Relaxed crystal structures

Al2SeO6 (Pnnm), relaxed in HSE06:
{"group": "Pnnm", "cell": {"a": 4.484, "b": 4.763, "c": 7.888}, "sites": [["Al", "4e", 0, 0, 0.1916], ["Se", "2c", 0, 0.5, 0], ["O", "4g", 0.1971, 0.1864, 0], ["O", "8h", 0.2238, 0.6612, 0.1624]]}

Al2SeO6 (P42/mnm), relaxed in HSE06:
{"group": "P4_2/mnm", "cell": {"a": 4.343, "c": 8.404}, "sites": [["Se", "2a", 0, 0, 0], ["Al", "4e", 0, 0, 0.3352], ["O", "4f", 0.2943, 0.2943, 0], ["O", "8j", 0.3103, 0.3103, 0.3406]]}

CsTe2O6 (R-3m), relaxed in HSE06:
{"group": "R-3m", "cell": {"a": 7.294, "c": 18.399}, "sites": [["Cs", "6c", 0, 0, 0.3772], ["Te", "3a", 0, 0, 0], ["Te", "9d", 0.5, 0, 0.5], ["O", "18h", 0.1293, 0.8707, 0.1847], ["O", "18h", 0.136, 0.864, 0.9338]]}
